Relaxed crystal structures

Pr2InH2 (I4/mmm), relaxed in r2SCAN:
{"group": "I4/mmm", "cell": {"a": 4.027, "c": 12.555}, "sites": [["Pr", "4e", 0, 0, 0.35], ["In", "2a", 0, 0, 0], ["H", "4d", 0, 0.5, 0.25]]}

PrRu2Si2 (I4/mmm), relaxed in r2SCAN:
{"group": "I4/mmm", "cell": {"a": 4.21, "c": 9.88}, "sites": [["Pr", "2a", 0, 0, 0], ["Ru", "4d", 0, 0.5, 0.25], ["Si", "4e", 0, 0, 0.361]]}

PrPd2Si2 (I4/mmm), relaxed in r2SCAN:
{"group": "I4/mmm", "cell": {"a": 4.245, "c": 9.927}, "sites": [["Pr", "2a", 0, 0, 0], ["Pd", "4d", 0, 0.5, 0.25], ["Si", "4e", 0, 0, 0.3793]]}

PrRh2Ge2 (I4/mmm), relaxed in r2SCAN:
{"group": "I4/mmm", "cell": {"a": 4.165, "c": 10.539}, "sites": [["Pr", "2a", 0, 0, 0], ["Rh", "4d", 0, 0.5, 0.25], ["Ge", "4e", 0, 0, 0.3739]]}

PrRh2Si2 (I4/mmm), relaxed in r2SCAN:
{"group": "I4/mmm", "cell": {"a": 4.1, "c": 10.219}, "sites": [["Pr", "2a", 0, 0, 0], ["Rh", "4d", 0, 0.5, 0.25], ["Si", "4e", 0, 0, 0.3728]]}

PrOs2Si2 (I4/mmm), relaxed in r2SCAN:
{"group": "I4/mmm", "cell": {"a": 4.208, "c": 9.938}, "sites": [["Pr", "2a", 0, 0, 0], ["Os", "4d", 0, 0.5, 0.25], ["Si", "4e", 0, 0, 0.3645]]}

PrNi2Ge2 (I4/mmm), relaxed in r2SCAN:
{"group": "I4/mmm", "cell": {"a": 4.138, "c": 9.866}, "sites": [["Pr", "2a", 0, 0, 0], ["Ni", "4d", 0, 0.5, 0.25], ["Ge", "4e", 0, 0, 0.3659]]}

PrRu2Ge2 (I4/mmm), relaxed in r2SCAN:
{"group": "I4/mmm", "cell": {"a": 4.285, "c": 10.066}, "sites": [["Pr", "2a", 0, 0, 0], ["Ru", "4d", 0, 0.5, 0.25], ["Ge", "4e", 0, 0, 0.3648]]}

PrPd2As2 (I4/mmm), relaxed in r2SCAN:
{"group": "I4/mmm", "cell": {"a": 4.294, "c": 10.453}, "sites": [["Pr", "2a", 0, 0, 0], ["Pd", "4d", 0, 0.5, 0.25], ["As", "4e", 0, 0, 0.3799]]}

PrPd2As2 (I4/mmm), relaxed in PBEsol:
{"group": "I4/mmm", "cell": {"a": 4.251, "c": 10.383}, "sites": [["Pr", "2a", 0, 0, 0], ["Pd", "4d", 0, 0.5, 0.25], ["As", "4e", 0, 0, 0.3793]]}

Pr2BiO2 (I4/mmm), relaxed in r2SCAN:
{"group": "I4/mmm", "cell": {"a": 4.046, "c": 14.095}, "sites": [["Pr", "4e", 0, 0, 0.3353], ["Bi", "2a", 0, 0, 0], ["O", "4d", 0, 0.5, 0.25]]}
